Relaxed structures from a DFT study of these cases:
- (diisopropylamino)silane adsorbed on a full inhibitor layer of aniline (bound by aniline → C6H6N* + ½ H2; 5.4 per nm²) on bare Cu(111)
- the reaction SiH3(NiPr2) → C6H16NSi* + H* (by C-H scission; SiH3(NiPr2) = (diisopropylamino)silane) at a full inhibitor layer of aniline (bound by aniline → C6H6N* + ½ H2; 5.4 per nm²) on bare Cu(111)
- the reaction [C6H5N]H* + SiH3(NiPr2) → [C6H5N]SiH3* + HNiPr2 (SiH3(NiPr2) = (diisopropylamino)silane) at a full inhibitor layer of aniline (bound by aniline → C6H6N* + ½ H2; 5.4 per nm²) on bare Cu(111)
- (diisopropylamino)silane adsorbed on a full inhibitor layer of aniline (bound by aniline → C6H6N* + ½ H2; 5.4 per nm²), less one molecule per cell, on bare Cu(111)
- the reaction [C6H5N]H* + SiH3(NiPr2) → [C6H5N]SiH3* + HNiPr2 (SiH3(NiPr2) = (diisopropylamino)silane) at a full inhibitor layer of aniline (bound by aniline → C6H6N* + ½ H2; 5.4 per nm²), less one molecule per cell, on bare Cu(111)
- the reaction SiH3(NiPr2) → SiH2(NiPr2)* + H* (SiH3(NiPr2) = (diisopropylamino)silane) at a full inhibitor layer of aniline (bound by aniline → C6H6N* + ½ H2; 5.4 per nm²), less one molecule per cell, on bare Cu(111)
- the reaction SiH3(NiPr2) → C6H16NSi* + H* (by C-H scission; SiH3(NiPr2) = (diisopropylamino)silane) at a full inhibitor layer of aniline (bound by aniline → C6H6N* + ½ H2; 5.4 per nm²), less one molecule per cell, on bare Cu(111)

They can include metastable forms and reference structures, such as a clean host or a free molecule. Learned potentials proposed many of the starting structures, and made any amorphous part.

A slab (C48Cu108H59N8Si), relaxed in r2SCAN+rVV10 with the first 54 atoms held:
224
Lattice="13.0813 0 0 -6.5407 11.3288 0 0 0 32.5" pbc="T T F"
Cu 2.907 0 6
Cu 7.267 0 6
Cu 11.628 0 6
Cu 0.727 1.259 6
Cu 5.087 1.259 6
Cu 9.448 1.259 6
Cu -1.454 2.518 6
Cu 2.907 2.518 6
Cu 7.267 2.518 6
Cu 0.727 3.776 6
Cu 5.087 3.776 6
Cu 9.448 3.776 6
Cu -1.454 5.035 6
Cu 2.907 5.035 6
Cu 7.267 5.035 6
Cu -3.634 6.294 6
Cu 0.727 6.294 6
Cu 5.087 6.294 6
Cu -1.454 7.553 6
Cu 2.907 7.553 6
Cu 7.267 7.553 6
Cu -3.634 8.811 6
Cu 0.727 8.811 6
Cu 5.087 8.811 6
Cu -5.814 10.07 6
Cu -1.453 10.07 6
Cu 2.907 10.07 6
Cu 1.454 0 8.056
Cu 5.814 0 8.056
Cu 10.174 0 8.056
Cu -0.727 1.259 8.056
Cu 3.634 1.259 8.056
Cu 7.994 1.259 8.056
Cu 1.454 2.518 8.056
Cu 5.814 2.518 8.056
Cu 10.174 2.518 8.056
Cu -0.727 3.776 8.056
Cu 3.634 3.776 8.056
Cu 7.994 3.776 8.056
Cu -2.907 5.035 8.056
Cu 1.454 5.035 8.056
Cu 5.814 5.035 8.056
Cu -0.727 6.294 8.056
Cu 3.634 6.294 8.056
Cu 7.994 6.294 8.056
Cu -2.907 7.553 8.056
Cu 1.454 7.553 8.056
Cu 5.814 7.553 8.056
Cu -5.087 8.811 8.056
Cu -0.727 8.811 8.056
Cu 3.634 8.811 8.056
Cu -2.907 10.07 8.056
Cu 1.454 10.07 8.056
Cu 5.814 10.07 8.056
Cu 0.016 0.001 10.11
Cu 8.69 0.014 10.063
Cu 6.532 1.22 10.083
Cu 2.165 1.29 10.139
Cu 10.9 1.257 10.07
Cu 4.336 2.51 10.083
Cu 8.726 2.51 10.078
Cu 10.913 3.722 10.122
Cu 2.154 3.79 10.134
Cu 6.488 3.753 10.092
Cu -0.011 5.039 10.115
Cu 4.314 5.011 10.134
Cu 8.732 5.014 10.096
Cu -2.216 6.243 10.125
Cu 2.182 6.325 10.123
Cu 6.555 6.277 10.089
Cu 0.017 7.537 10.124
Cu 4.373 7.544 10.071
Cu 8.728 7.535 10.145
Cu -2.183 8.778 10.062
Cu 2.18 8.804 10.064
Cu -0.033 10.044 10.102
Cu -4.344 10.056 10.099
Cu 4.398 10.057 10.069
Cu -2.222 11.307 10.114
Cu -0.034 2.465 10.2
Cu 6.551 8.751 10.154
Cu 5.097 1.231 12.048
Cu -1.448 7.462 12.043
Cu 2.912 10.163 11.959
Cu 11.648 0.059 12.099
Cu 9.461 1.262 12.115
Cu 7.288 2.455 12.058
Cu 0.653 3.737 12.125
Cu 9.447 3.725 12.119
Cu 7.259 4.938 12.052
Cu 5.126 6.262 12.052
Cu 3.05 7.683 12.123
Cu -3.602 8.781 12.133
Cu 0.796 8.779 12.129
Cu -1.527 10.024 12.114
Cu 7.279 10.038 12.055
Cu 2.857 0.085 12.17
Cu 2.958 2.641 12.17
Cu 5.133 3.75 12.225
Cu -1.486 4.937 12.168
Cu 2.834 5.195 12.189
Cu 0.667 6.27 12.229
Cu 5.178 8.838 12.203
Cu 0.676 11.299 12.185
Cu 0.723 1.258 12.325
Cu 9.437 6.206 12.258
Cu 7.288 7.449 12.282
Cu 11.591 2.564 12.815
H 10.823 1.066 13.148
N 3.905 8.714 13.737
N 0.544 10.014 13.707
N 3.998 3.345 13.814
N 1.864 6.097 13.812
N -2.572 9.325 13.775
N 1.933 0.735 13.876
N 8.4 6.826 13.881
H -0.34 9.554 13.925
H 3.455 9.615 13.918
H 7.343 4.311 13.985
H 2.24 7.023 14.016
H 7.191 9.678 14.034
H 3.544 4.216 14.085
H -1.533 6.779 14.07
H -3 10.193 14.088
H 5.229 0.924 14.193
H 2.404 1.584 14.182
H -4.251 7.687 14.211
H 0.876 3.638 14.265
H 5.048 6.335 14.35
H 8.291 0.962 14.362
H 9.409 2.724 14.701
C -2.172 8.66 14.95
C 4.392 2.746 15.019
C 7.552 4.78 14.953
C 8.124 6.053 15.014
C -1.633 7.37 14.986
C 4.274 8.245 15.005
C -5.512 10.074 14.983
C 1.082 10.341 14.962
C -4.866 11.311 15.026
C 5.008 1.494 15.1
Si 10.728 3.32 15.085
C 1.64 5.497 15.053
C 8.192 0.263 15.19
C 1.154 4.194 15.161
H -2.569 4.779 15.175
C 4.842 6.987 15.203
H 10.978 0.609 15.262
H -0.464 1.238 15.39
C 11.824 0.732 15.943
H 0.474 8.502 15.877
H 6.839 3.065 16.004
C 0.904 9.478 16.048
H 3.588 10.019 15.992
C 7.259 4.057 16.097
H 6.798 8.407 16.058
C 4.032 9.045 16.131
C 7.325 9.346 16.132
C 4.144 3.426 16.219
H 3.681 4.401 16.176
H -0.839 5.793 16.182
C 1.943 6.186 16.238
C -1.257 6.79 16.191
H 2.294 7.207 16.185
C -2.335 9.321 16.172
H -2.761 10.31 16.166
H 5.635 11.071 16.212
C 2.07 0.459 16.287
C 5.353 0.959 16.332
C 8.452 6.542 16.29
H 2.584 1.408 16.357
H 0.681 2.57 16.434
C 1.045 3.582 16.394
H -4.11 7.485 16.376
H -0.716 11.32 16.375
C 8.482 0.672 16.476
C 5.127 6.55 16.483
H 8.841 1.681 16.61
H 5.545 5.569 16.615
N 11.075 2.875 16.769
C 11.407 1.506 17.167
C 1.219 9.885 17.335
C 4.484 2.886 17.446
H 10.016 4.543 17.365
C 7.469 4.615 17.35
C 8.091 5.855 17.435
C -1.411 7.474 17.392
C 4.336 8.607 17.408
C -1.968 8.744 17.371
C -5.348 9.822 17.373
C -4.706 11.051 17.437
H 10.497 1.021 17.538
C 5.096 1.641 17.515
C 1.842 5.563 17.471
C 1.418 4.244 17.556
C 4.886 7.346 17.596
C 1.724 11.159 17.563
C 10.566 3.744 17.86
H -0.733 4.958 18.144
H 0.28 1.81 18.158
H 7.156 4.084 18.238
H 1.053 9.2 18.159
C -0.692 1.355 18.331
H 8.758 2.556 18.288
H 4.272 3.454 18.346
H -1.099 7.024 18.323
H 7.544 9.238 18.266
H -2.11 9.303 18.29
H 4.135 9.26 18.25
H 2.167 0.12 18.389
H 2.116 6.115 18.363
H 8.317 6.292 18.403
H 12.55 0.288 18.488
H 5.377 1.202 18.466
H 1.359 3.744 18.514
H 8.479 0.17 18.57
H 5.127 6.981 18.587
C -1.471 4.434 18.737
C 9.589 3.029 18.804
H 11.986 1.762 19.254
H 10.091 2.279 19.416
H -0.944 3.745 19.396
H -1.99 5.161 19.367
H 9.171 3.772 19.485

A slab (C48Cu108H59N8Si), relaxed in r2SCAN+rVV10 with the first 54 atoms held:
224
Lattice="13.0813 0 0 -6.5407 11.3288 0 0 0 32.5" pbc="T T F"
Cu 2.907 0 6
Cu 7.267 0 6
Cu 11.628 0 6
Cu 0.727 1.259 6
Cu 5.087 1.259 6
Cu 9.448 1.259 6
Cu -1.454 2.518 6
Cu 2.907 2.518 6
Cu 7.267 2.518 6
Cu 0.727 3.776 6
Cu 5.087 3.776 6
Cu 9.448 3.776 6
Cu -1.454 5.035 6
Cu 2.907 5.035 6
Cu 7.267 5.035 6
Cu -3.634 6.294 6
Cu 0.727 6.294 6
Cu 5.087 6.294 6
Cu -1.454 7.553 6
Cu 2.907 7.553 6
Cu 7.267 7.553 6
Cu -3.634 8.811 6
Cu 0.727 8.811 6
Cu 5.087 8.811 6
Cu -5.814 10.07 6
Cu -1.453 10.07 6
Cu 2.907 10.07 6
Cu 1.454 0 8.056
Cu 5.814 0 8.056
Cu 10.174 0 8.056
Cu -0.727 1.259 8.056
Cu 3.634 1.259 8.056
Cu 7.994 1.259 8.056
Cu 1.454 2.518 8.056
Cu 5.814 2.518 8.056
Cu 10.174 2.518 8.056
Cu -0.727 3.776 8.056
Cu 3.634 3.776 8.056
Cu 7.994 3.776 8.056
Cu -2.907 5.035 8.056
Cu 1.454 5.035 8.056
Cu 5.814 5.035 8.056
Cu -0.727 6.294 8.056
Cu 3.634 6.294 8.056
Cu 7.994 6.294 8.056
Cu -2.907 7.553 8.056
Cu 1.454 7.553 8.056
Cu 5.814 7.553 8.056
Cu -5.087 8.811 8.056
Cu -0.727 8.811 8.056
Cu 3.634 8.811 8.056
Cu -2.907 10.07 8.056
Cu 1.454 10.07 8.056
Cu 5.814 10.07 8.056
Cu 8.681 0.002 10.053
Cu 6.531 1.216 10.094
Cu 10.903 1.257 10.078
Cu 4.339 2.508 10.094
Cu 8.712 2.518 10.06
Cu 10.913 3.721 10.111
Cu 2.163 3.782 10.137
Cu 6.485 3.759 10.094
Cu 0.002 5.034 10.104
Cu 4.317 5.01 10.134
Cu 8.73 5.022 10.09
Cu -2.216 6.255 10.114
Cu 2.187 6.322 10.123
Cu 6.557 6.282 10.091
Cu 0.021 7.54 10.129
Cu 4.373 7.544 10.073
Cu -2.184 8.784 10.069
Cu 2.177 8.802 10.074
Cu -0.034 10.044 10.12
Cu 4.39 10.048 10.068
Cu -4.343 10.057 10.11
Cu -6.517 11.326 10.114
Cu -2.221 11.307 10.126
Cu 2.17 1.286 10.153
Cu -0.032 2.463 10.214
Cu -4.354 7.544 10.153
Cu 6.55 8.755 10.164
Cu -1.437 7.48 12.045
Cu 2.903 10.164 11.973
Cu 11.644 0.021 12.084
Cu 5.092 1.231 12.069
Cu 9.402 1.264 12.065
Cu 7.272 2.468 12.059
Cu 0.672 3.738 12.139
Cu 9.438 3.733 12.088
Cu 7.257 4.948 12.056
Cu -1.473 4.959 12.104
Cu 5.127 6.262 12.054
Cu 3.053 7.689 12.126
Cu -1.521 10.023 12.139
Cu 7.284 10.027 12.082
Cu 2.862 0.072 12.196
Cu 2.959 2.636 12.196
Cu 5.129 3.754 12.234
Cu 2.84 5.177 12.181
Cu 9.451 6.211 12.245
Cu 0.67 6.27 12.222
Cu -3.601 8.784 12.156
Cu 0.802 8.797 12.163
Cu 5.178 8.832 12.215
Cu 0.676 11.316 12.217
Cu 0.74 1.242 12.336
Cu 7.3 7.443 12.304
Cu 11.606 2.538 12.617
H 10.74 1.115 12.978
N 3.997 3.376 13.832
N 1.893 6.056 13.778
N 3.935 8.692 13.767
N -2.565 9.32 13.791
N 0.577 10.096 13.766
N 1.94 0.715 13.91
H 7.53 4.18 13.929
N 8.439 6.752 13.896
H 2.263 6.997 13.926
H -0.304 9.611 13.945
H -1.504 6.778 13.984
H 3.465 9.575 13.979
H 3.557 4.257 14.093
H -2.994 10.18 14.13
H 5.162 0.937 14.218
H 2.416 1.57 14.194
H 5.237 6.372 14.225
H -4.246 7.622 14.247
H 7.235 9.648 14.153
H 12.1 0.153 14.345
H 1.084 3.576 14.549
H 8.367 1.021 14.553
C -1.68 2.94 14.618
H 10.311 2.975 14.723
H -1.292 3.94 14.813
C 7.731 4.623 14.913
C -1.635 7.32 14.929
C -2.182 8.607 14.946
C 4.396 2.788 15.043
C 8.226 5.927 15.01
C 4.343 8.18 15.007
H 10.515 0.428 15.091
C 4.973 1.518 15.126
C 1.671 5.58 15.078
C 4.988 6.95 15.122
C -5.469 10.073 15.09
C 1.059 10.406 15.054
C -4.839 11.32 15.087
C 11.587 0.493 15.254
C 8.192 0.305 15.356
C 1.271 4.277 15.364
H 0.009 1.956 15.479
C -1.082 1.915 15.583
H 7.063 2.858 15.912
H 2.21 7.463 15.936
H 0.347 8.562 15.878
C 7.466 3.854 16.035
H 5.328 11.128 16.038
H -0.858 5.684 16.061
C 1.91 6.45 16.148
C -1.284 6.676 16.105
C 0.8 9.516 16.103
H 3.526 9.825 16.119
C 4.181 3.486 16.241
H 3.746 4.474 16.203
H 6.877 8.43 16.228
C 4.052 8.883 16.187
C -2.366 9.207 16.195
H -2.785 10.2 16.232
C 2.117 0.506 16.327
C 8.504 6.403 16.302
C 7.396 9.376 16.265
C 5.301 0.972 16.358
H 2.599 1.475 16.363
H 5.801 5.483 16.425
C 5.313 6.44 16.366
H -4.138 7.384 16.417
H -0.81 11.313 16.402
H 10.253 4.317 16.512
C 8.462 0.646 16.673
C 1.158 3.869 16.685
H 8.914 1.606 16.891
H 0.89 2.849 16.893
N 11.661 2.204 17.014
C 7.677 4.372 17.308
C -1.473 7.291 17.339
C 8.214 5.649 17.427
C 4.378 8.364 17.429
C -2.025 8.562 17.371
C 1.057 9.867 17.417
H -0.15 0.639 17.471
C 5.081 1.672 17.537
C 4.518 2.939 17.467
C 1.78 6.044 17.459
C 5.012 7.134 17.529
C -5.238 9.881 17.482
C -4.599 11.114 17.5
Si 10.863 3.591 17.627
C 1.404 4.739 17.739
C 1.602 11.109 17.712
H 4.084 11.141 17.855
C 12.225 1.261 18.011
H 7.443 3.777 18.182
H -1.198 6.772 18.248
H 0.813 9.167 18.208
H 1.978 6.752 18.256
H 4.121 8.927 18.319
H -2.19 9.072 18.315
H 2.298 0.211 18.432
H 4.339 3.52 18.366
H -1.336 4.53 18.379
H 8.43 6.064 18.406
H 7.688 9.317 18.395
H 5.349 1.227 18.488
H 5.274 6.714 18.494
C 11.178 0.342 18.623
H 9.855 3.151 18.635
H 8.328 0.072 18.738
H 0.81 2.441 18.823
H 1.306 4.404 18.763
H 10.466 0.91 19.226
C -0.082 1.917 19.157
H 5.121 10.936 19.273
H -0.702 2.618 19.722
H 0.237 1.138 19.853

A slab (C48Cu108H59N8Si), relaxed in r2SCAN+rVV10 with the first 54 atoms held:
224
Lattice="13.0813 0 0 -6.5407 11.3288 0 0 0 32.5" pbc="T T F"
Cu 2.907 0 6
Cu 7.267 0 6
Cu 11.628 0 6
Cu 0.727 1.259 6
Cu 5.087 1.259 6
Cu 9.448 1.259 6
Cu -1.454 2.518 6
Cu 2.907 2.518 6
Cu 7.267 2.518 6
Cu 0.727 3.776 6
Cu 5.087 3.776 6
Cu 9.448 3.776 6
Cu -1.454 5.035 6
Cu 2.907 5.035 6
Cu 7.267 5.035 6
Cu -3.634 6.294 6
Cu 0.727 6.294 6
Cu 5.087 6.294 6
Cu -1.454 7.553 6
Cu 2.907 7.553 6
Cu 7.267 7.553 6
Cu -3.634 8.811 6
Cu 0.727 8.811 6
Cu 5.087 8.811 6
Cu -5.814 10.07 6
Cu -1.453 10.07 6
Cu 2.907 10.07 6
Cu 1.454 0 8.056
Cu 5.814 0 8.056
Cu 10.174 0 8.056
Cu -0.727 1.259 8.056
Cu 3.634 1.259 8.056
Cu 7.994 1.259 8.056
Cu 1.454 2.518 8.056
Cu 5.814 2.518 8.056
Cu 10.174 2.518 8.056
Cu -0.727 3.776 8.056
Cu 3.634 3.776 8.056
Cu 7.994 3.776 8.056
Cu -2.907 5.035 8.056
Cu 1.454 5.035 8.056
Cu 5.814 5.035 8.056
Cu -0.727 6.294 8.056
Cu 3.634 6.294 8.056
Cu 7.994 6.294 8.056
Cu -2.907 7.553 8.056
Cu 1.454 7.553 8.056
Cu 5.814 7.553 8.056
Cu -5.087 8.811 8.056
Cu -0.727 8.811 8.056
Cu 3.634 8.811 8.056
Cu -2.907 10.07 8.056
Cu 1.454 10.07 8.056
Cu 5.814 10.07 8.056
Cu 6.575 1.24 10.132
Cu 10.879 1.231 10.061
Cu 2.158 1.269 10.11
Cu -0.001 2.476 10.076
Cu 4.347 2.49 10.095
Cu 8.699 2.546 10.115
Cu 2.186 3.762 10.106
Cu 10.889 3.766 10.05
Cu 0.015 5.03 10.071
Cu 4.323 4.989 10.135
Cu 8.71 5.035 10.145
Cu -2.221 6.284 10.087
Cu 2.188 6.303 10.133
Cu 6.554 6.287 10.098
Cu -0.001 7.503 10.078
Cu 4.371 7.537 10.09
Cu -2.195 8.802 10.105
Cu 2.202 8.791 10.08
Cu -4.392 10.025 10.105
Cu 4.331 10.028 10.15
Cu -0.008 10.059 10.127
Cu -2.164 11.291 10.055
Cu 2.164 11.312 10.091
Cu 6.539 11.304 10.098
Cu 6.49 3.749 10.15
Cu 8.71 7.566 10.163
Cu 6.506 8.832 10.192
Cu 5.114 1.19 12.043
Cu 11.617 2.479 12.036
Cu 0.676 3.709 12.045
Cu -1.434 5.013 12.033
Cu 5.088 6.212 12.044
Cu 0.754 8.679 12.008
Cu -3.583 11.324 11.961
Cu 9.455 1.283 12.072
Cu 9.549 3.775 12.134
Cu 7.22 4.976 12.136
Cu -1.407 7.49 12.067
Cu 5.018 11.308 12.084
Cu 7.278 0.019 12.245
Cu 0.613 1.262 12.196
Cu 2.874 2.451 12.208
Cu 7.261 2.499 12.217
Cu 2.803 5.052 12.178
Cu 0.696 6.237 12.24
Cu -3.598 6.38 12.192
Cu 2.988 7.561 12.159
Cu 7.217 7.566 12.157
Cu -1.372 9.994 12.2
Cu 2.816 10.113 12.173
Cu 4.993 3.693 12.269
Cu 5.065 8.805 12.307
Cu -3.567 8.862 12.265
Cu -5.811 10.111 12.266
N 1.044 0.069 13.801
H 1.922 0.602 13.817
H 6.723 7.583 13.805
N 1.53 10.243 13.828
N 3.73 3.152 13.872
N 1.711 5.766 13.885
N 3.913 8.147 13.897
H 0.739 9.603 13.947
N -2.324 9.695 13.88
H 5.235 0.912 14.124
H 0.025 3.653 14.132
H -2.792 10.563 14.13
H 3.204 3.978 14.154
H 4.865 5.648 14.157
N 9.174 6.517 14.165
H 2.267 6.572 14.16
H 3.428 8.992 14.181
C 9.907 4.223 14.283
C 7.522 4.731 14.313
C 8.866 5.203 14.257
H -0.876 7.44 14.284
C 9.597 2.867 14.42
H -2.158 4.575 14.435
H -4.584 9.025 14.436
H 10.342 0.138 14.48
C 8.256 2.42 14.483
C 7.231 3.366 14.465
H 6.748 5.453 14.522
H 10.406 2.17 14.591
H 8.03 1.394 14.728
H 6.223 3.058 14.7
Si 8.02 7.669 14.694
H 6.024 9.503 14.993
C 4.853 1.324 15.063
C 4.062 2.475 15.05
C 0.339 4.108 15.077
C 1.206 5.206 15.063
C 4.764 6.184 15.104
C 4.253 7.483 15.084
C -2.157 8.992 15.071
C 2.003 10.492 15.121
C -1.408 7.815 15.163
C -5.825 11.263 15.161
C 3.193 11.198 15.343
H 1.796 1.703 15.685
C 6.518 10.192 15.673
C 1.266 0.845 16.073
H 7.533 7.377 16.066
H 0.436 9.384 16.108
H -0.82 2.743 16.243
C -2.836 9.425 16.228
C 1.309 10.016 16.249
H -3.437 10.326 16.183
H -0.663 11.192 16.223
C 5.247 0.736 16.255
C 3.644 2.979 16.294
C -0.139 3.585 16.27
H 3.014 3.857 16.32
H 5.555 4.576 16.277
C 5.114 5.562 16.294
C 1.578 5.747 16.308
H 2.225 6.613 16.334
C -1.375 7.087 16.34
C 4.047 8.098 16.329
H -0.843 6.151 16.366
H 3.669 9.105 16.362
C 10.14 0.206 16.625
H 11.065 0.753 16.765
H 7.931 4.486 17.002
C 6.459 9.989 17.048
H 9.731 2.957 17.242
C 1.162 0.663 17.439
H 10.413 4.578 17.426
C -2.752 8.724 17.42
H 5.955 9.114 17.423
C 4.85 1.261 17.477
C 4.039 2.389 17.482
C 0.259 4.112 17.494
C 1.13 5.198 17.497
C 4.894 6.18 17.517
C 4.335 7.45 17.519
C -2.024 7.54 17.484
C 1.728 10.341 17.529
C 2.86 11.128 17.731
C 9.747 3.842 17.883
H 8.777 6.371 17.946
C -6.031 10.872 17.94
C 8.325 4.402 18.024
H 1.609 1.392 18.104
H 7.444 2.454 18.221
H -3.281 9.101 18.289
H 5.17 0.795 18.402
H 3.708 2.827 18.419
H -0.113 3.689 18.419
H 1.451 5.643 18.433
H 5.17 5.685 18.437
H -1.964 6.97 18.403
H 1.164 9.967 18.377
N 8.223 5.769 18.541
H 4.145 7.966 18.454
H 9.722 0.063 18.731
C 7.435 3.407 18.754
H 10.172 3.545 18.844
H 6.403 3.753 18.805
H -6.086 10.689 19.006
H 7.789 3.218 19.77
C 8.462 6.128 19.943
H 8.717 7.194 19.898
H -2.529 5.504 20.1
H 6.381 6.593 20.296
C 9.621 5.427 20.663
H 9.411 4.368 20.826
C 7.182 6.026 20.773
H 6.852 4.992 20.877
H -3.303 5.882 21.643
H 7.342 6.427 21.777

A slab (C42Cu108H44N7Si), relaxed in r2SCAN+rVV10 with the first 54 atoms held:
202
Lattice="13.0813 0 0 -6.5407 11.3288 0 0 0 32.5" pbc="T T F"
Cu 2.907 0 6
Cu 7.267 0 6
Cu 11.628 0 6
Cu 0.727 1.259 6
Cu 5.087 1.259 6
Cu 9.448 1.259 6
Cu -1.454 2.518 6
Cu 2.907 2.518 6
Cu 7.267 2.518 6
Cu 0.727 3.776 6
Cu 5.087 3.776 6
Cu 9.448 3.776 6
Cu -1.454 5.035 6
Cu 2.907 5.035 6
Cu 7.267 5.035 6
Cu -3.634 6.294 6
Cu 0.727 6.294 6
Cu 5.087 6.294 6
Cu -1.454 7.553 6
Cu 2.907 7.553 6
Cu 7.267 7.553 6
Cu -3.634 8.811 6
Cu 0.727 8.811 6
Cu 5.087 8.811 6
Cu -5.814 10.07 6
Cu -1.453 10.07 6
Cu 2.907 10.07 6
Cu 1.454 0 8.056
Cu 5.814 0 8.056
Cu 10.174 0 8.056
Cu -0.727 1.259 8.056
Cu 3.634 1.259 8.056
Cu 7.994 1.259 8.056
Cu 1.454 2.518 8.056
Cu 5.814 2.518 8.056
Cu 10.174 2.518 8.056
Cu -0.727 3.776 8.056
Cu 3.634 3.776 8.056
Cu 7.994 3.776 8.056
Cu -2.907 5.035 8.056
Cu 1.454 5.035 8.056
Cu 5.814 5.035 8.056
Cu -0.727 6.294 8.056
Cu 3.634 6.294 8.056
Cu 7.994 6.294 8.056
Cu -2.907 7.553 8.056
Cu 1.454 7.553 8.056
Cu 5.814 7.553 8.056
Cu -5.087 8.811 8.056
Cu -0.727 8.811 8.056
Cu 3.634 8.811 8.056
Cu -2.907 10.07 8.056
Cu 1.454 10.07 8.056
Cu 5.814 10.07 8.056
Cu 6.571 1.236 10.133
Cu 10.88 1.232 10.065
Cu 2.157 1.276 10.117
Cu -0.004 2.482 10.074
Cu 4.335 2.483 10.086
Cu 8.701 2.541 10.118
Cu 2.191 3.762 10.13
Cu 6.52 3.752 10.103
Cu 10.887 3.768 10.053
Cu 0.014 5.03 10.069
Cu 4.316 5.012 10.108
Cu 8.716 5.041 10.141
Cu -2.219 6.288 10.089
Cu 6.555 6.293 10.094
Cu 0.002 7.501 10.081
Cu 4.368 7.545 10.089
Cu -2.193 8.804 10.108
Cu 2.201 8.785 10.081
Cu -4.393 10.032 10.11
Cu -0.007 10.057 10.129
Cu -2.168 11.291 10.061
Cu 2.161 11.31 10.092
Cu 6.539 11.306 10.098
Cu 2.187 6.291 10.157
Cu -4.368 7.571 10.166
Cu 6.508 8.835 10.191
Cu 4.331 10.031 10.153
Cu 2.94 0.011 11.971
Cu 11.607 2.487 12.041
Cu 0.67 3.712 12.048
Cu -1.442 5.014 12.034
Cu 5.088 6.219 12.041
Cu 0.755 8.674 12.014
Cu 5.106 1.216 12.054
Cu 9.45 1.281 12.076
Cu 5.023 3.733 12.099
Cu 9.534 3.776 12.137
Cu 7.225 4.98 12.121
Cu -1.405 7.496 12.071
Cu 5.015 11.309 12.092
Cu 7.272 0.02 12.25
Cu 0.604 1.268 12.178
Cu 7.243 2.5 12.211
Cu 0.701 6.223 12.24
Cu -3.593 6.384 12.2
Cu 2.981 7.536 12.166
Cu 7.222 7.571 12.156
Cu -1.377 10.01 12.195
Cu 2.813 10.102 12.172
Cu 2.917 2.462 12.262
Cu 2.837 5.008 12.26
Cu 5.059 8.796 12.3
Cu -3.571 8.873 12.271
Cu -5.818 10.115 12.274
N 0.945 0.053 13.817
H 6.699 7.577 13.796
N 1.504 10.206 13.812
H 1.77 0.664 13.854
N 1.605 5.799 13.931
N 3.905 8.088 13.892
H 0.704 9.576 13.929
N -2.378 9.761 13.853
H 5.06 0.973 14.146
N 3.153 2.866 14.119
H 4.652 5.499 14.122
H -2.827 10.645 14.086
H -0.167 3.777 14.178
N 9.12 6.462 14.154
H 2.2 6.579 14.196
H 3.465 8.951 14.197
C 9.803 4.158 14.311
C 7.429 4.709 14.312
C 8.782 5.153 14.258
H -1.019 7.465 14.298
H 2.53 3.611 14.418
H 10.307 0.111 14.469
C 8.12 2.384 14.498
C 9.468 2.811 14.457
C 7.112 3.349 14.458
H -2.262 4.5 14.468
H 6.659 5.441 14.5
H -4.589 8.983 14.485
H 10.263 2.101 14.639
H 7.879 1.36 14.741
H 6.089 3.057 14.66
Si 7.991 7.629 14.697
H 6.089 9.365 15.02
C 4.755 1.337 15.131
C 0.151 4.222 15.126
C 1.074 5.276 15.11
C 4.628 6.05 15.068
C 4.23 7.389 15.063
C -2.212 9.093 15.068
C 1.993 10.421 15.107
C 3.768 2.329 15.223
C -1.52 7.885 15.175
C -5.967 11.254 15.166
C 3.173 11.141 15.332
H 1.364 1.841 15.657
C 6.498 10.114 15.693
H 6.182 0.111 16.131
C 0.96 0.928 16.065
H 7.485 7.316 16.057
H 0.435 9.29 16.086
H 5.283 4.369 16.216
C 4.945 5.394 16.248
C -2.849 9.591 16.222
C 1.316 9.909 16.23
H -3.405 10.521 16.162
C 5.412 0.859 16.252
H -1.087 2.925 16.291
C -0.365 3.732 16.318
C 4.106 8.015 16.314
C 1.468 5.8 16.356
H -1.038 6.213 16.403
H 2.163 6.628 16.382
C -1.517 7.177 16.365
H 3.807 9.049 16.356
C 3.434 2.769 16.525
C 10.13 0.127 16.617
H 2.67 3.528 16.638
H 11.046 0.688 16.757
C 6.448 9.929 17.069
C 0.864 0.759 17.434
C -2.802 8.901 17.422
C 5.089 1.321 17.521
C 0.046 4.251 17.541
C 0.976 5.288 17.544
C 4.813 6.025 17.477
C 4.372 7.341 17.495
C -2.144 7.678 17.5
H 6.053 9.003 17.454
C 1.75 10.205 17.512
C 4.079 2.273 17.642
C 2.872 11.005 17.72
C -6.17 10.895 17.95
H 1.198 1.555 18.089
H -3.31 9.316 18.285
H 5.605 0.935 18.392
H 5.04 5.493 18.392
H -2.129 7.111 18.423
H 4.242 7.867 18.436
H 1.198 9.805 18.356
H -0.359 3.861 18.467
H 1.31 5.722 18.48
H 3.795 2.647 18.621
H 3.204 11.244 18.722
H 6.873 10.724 19.019
